Relaxed structures: Im-3m Li(110) on P-62m TaN(10-11)

10 cells of Li(110) on 3 of TaN(10-11), with [1-11] along [11-2-3]; the film is strained by −0.6% and −1.7% in the plane and +0.8% along its normal. The learned potential PET-MAD placed the film on the substrate, for up to three pairs of terminations. DFT then relaxed up to 6 Å on each side of the interface, with the rest of the substrate held and the rest of the film rigid, and the same atoms of each slab alone.

The interface (Li50N45Ta45), relaxed in r2SCAN+rVV10:
140
Lattice="-2.5964 5.3537 0 -12.9818 -5.3537 0 0 0 35.84" pbc="T T F"
N -12.01 -0.642 6.567
N -6.817 -0.642 6.567
N -1.625 -0.642 6.567
Ta -12.943 -2.282 7.165
Ta -7.75 -2.282 7.165
Ta -5.154 3.071 7.165
N -12.382 -4.338 7.352
Ta -12.987 0.841 7.446
Ta -7.794 0.841 7.446
Ta -2.601 0.841 7.446
N -9.786 1.015 7.352
N -4.593 1.015 7.352
Ta -10.362 -0.992 7.822
Ta -5.169 -0.992 7.822
Ta -2.573 4.362 7.822
N -9.397 -2.956 8.367
N -6.8 2.397 8.367
N -1.608 2.397 8.367
N -11.971 -2.107 8.94
N -6.778 -2.107 8.94
N -4.182 3.247 8.94
Ta -12.985 -3.936 9.47
Ta -10.388 1.418 9.47
Ta -5.195 1.418 9.47
N -15.019 -0.626 9.869
Ta -12.993 -0.601 9.861
N -9.826 -0.626 9.869
Ta -7.8 -0.601 9.861
N -4.633 -0.626 9.869
Ta -2.607 -0.601 9.861
Ta -10.382 -2.675 10.268
Ta -7.785 2.679 10.268
Ta -2.593 2.679 10.268
N -11.967 0.853 10.829
N -6.774 0.853 10.829
N -1.582 0.853 10.829
N -11.969 -3.671 11.362
N -9.372 1.682 11.362
N -4.179 1.682 11.362
Ta -10.386 -0.154 11.912
Ta -5.193 -0.154 11.912
Ta -2.596 5.2 11.912
Ta -12.982 -2.201 12.318
N -9.829 -2.201 12.318
Ta -7.789 -2.201 12.318
N -7.232 3.152 12.318
Ta -5.193 3.152 12.318
N -2.04 3.152 12.318
Ta -10.388 -4.25 12.727
Ta -7.796 1.105 12.72
Ta -2.601 1.104 12.719
N -11.96 -0.726 13.271
N -6.772 -0.72 13.265
N -4.17 4.63 13.263
N -14.56 0.094 13.802
N -9.378 0.099 13.804
N -4.18 0.099 13.795
Ta -10.388 -1.73 14.374
Ta -5.198 -1.722 14.356
Ta -2.596 3.624 14.359
N -7.237 1.58 14.732
Ta -5.199 1.585 14.748
N -2.04 1.573 14.736
Ta -12.983 -3.776 14.758
N -9.827 -3.783 14.758
Ta -10.388 1.587 14.765
Ta -12.974 -0.477 15.178
Ta -7.797 -0.465 15.168
Ta -2.599 -0.474 15.159
N -11.956 -2.304 15.71
N -6.771 -2.277 15.696
N -4.171 3.06 15.694
N -14.58 -1.456 16.223
N -4.198 -1.436 16.22
N -9.4 -1.438 16.254
Ta -10.367 -3.367 16.816
Ta -7.778 2.024 16.776
Ta -2.577 1.992 16.787
N -12.419 -0.046 17.201
N -7.226 0.004 17.159
N -2.051 -0.034 17.183
Ta -0.022 0.045 17.185
Ta -5.203 0.075 17.19
Ta -10.383 0.074 17.252
Ta -13.011 -2.134 17.533
Ta -7.794 -2.066 17.545
Ta -5.197 3.253 17.522
N -4.149 1.59 18.135
N -11.964 -3.815 18.167
N -9.326 1.624 18.157
Li -2.824 0.323 19.049
Li -7.782 0.509 18.988
Li -13.138 0.252 19.072
Li -5.426 -2.146 19.368
Li -2.747 3.182 19.372
Li -11.047 -2.615 19.492
Li -13.204 -4.099 19.746
Li -5.185 1.534 19.816
Li -10.483 1.638 19.819
Li -9.368 -1.074 19.978
Li -13.349 -1.676 21.39
Li -3.884 -1.189 21.647
Li -7.071 -0.948 21.716
Li -3.522 4.138 21.959
Li -11.05 -0.281 22.127
Li -2.208 1.405 22.107
Li -8.571 1.575 22.14
Li -11.75 -4.284 22.226
Li -9.346 -2.813 22.223
Li -5.373 1.499 22.416
Li -13.318 -4.542 24.544
Li -7.865 -2.936 24.544
Li -11.241 -2.4 24.544
Li -14.616 -1.865 24.544
Li -5.788 -0.794 24.544
Li -9.163 -0.259 24.544
Li -12.539 0.276 24.544
Li -3.711 1.347 24.544
Li -7.086 1.883 24.544
Li -5.009 4.024 24.544
Li -9.556 -2.68 26.975
Li -12.931 -2.145 26.975
Li -4.103 -1.074 26.975
Li -7.479 -0.539 26.975
Li -10.854 -0.004 26.975
Li -14.229 0.532 26.975
Li -2.026 1.067 26.975
Li -5.402 1.603 26.975
Li -8.777 2.138 26.975
Li -3.324 3.744 26.975
Li -13.324 -4.543 29.352
Li -7.872 -2.937 29.352
Li -11.247 -2.401 29.352
Li -14.622 -1.866 29.352
Li -5.795 -0.795 29.352
Li -9.17 -0.26 29.352
Li -12.545 0.276 29.352
Li -3.717 1.346 29.352
Li -7.093 1.882 29.352
Li -5.016 4.023 29.352

The strained slab of Im-3m Li(110) alone (Li50), relaxed in r2SCAN+rVV10:
50
Lattice="-2.5964 5.3537 0 -12.9818 -5.3537 0 0 0 23.04" pbc="T T F"
Li -13.332 -4.571 6.715
Li -7.88 -2.965 6.715
Li -11.255 -2.429 6.715
Li -14.63 -1.894 6.715
Li -5.803 -0.823 6.715
Li -9.178 -0.288 6.715
Li -12.553 0.247 6.715
Li -3.725 1.318 6.715
Li -7.101 1.854 6.715
Li -5.024 3.995 6.715
Li -9.563 -2.705 9.091
Li -12.938 -2.17 9.091
Li -4.111 -1.099 9.091
Li -7.486 -0.564 9.091
Li -10.861 -0.028 9.091
Li -14.237 0.507 9.091
Li -2.034 1.042 9.091
Li -5.409 1.578 9.091
Li -8.784 2.113 9.091
Li -3.332 3.719 9.091
Li -13.325 -4.571 11.517
Li -7.873 -2.965 11.517
Li -11.248 -2.43 11.517
Li -14.624 -1.894 11.517
Li -5.796 -0.824 11.517
Li -9.171 -0.288 11.517
Li -12.546 0.247 11.517
Li -3.719 1.318 11.517
Li -7.094 1.853 11.517
Li -5.017 3.995 11.517
Li -9.563 -2.71 13.948
Li -12.939 -2.174 13.948
Li -4.111 -1.104 13.948
Li -7.486 -0.568 13.948
Li -10.862 -0.033 13.948
Li -14.237 0.502 13.948
Li -2.034 1.038 13.948
Li -5.409 1.573 13.948
Li -8.785 2.109 13.948
Li -3.332 3.715 13.948
Li -13.332 -4.572 16.325
Li -7.879 -2.966 16.325
Li -11.255 -2.431 16.325
Li -14.63 -1.895 16.325
Li -5.802 -0.825 16.325
Li -9.178 -0.289 16.325
Li -12.553 0.246 16.325
Li -3.725 1.317 16.325
Li -7.1 1.852 16.325
Li -5.023 3.994 16.325
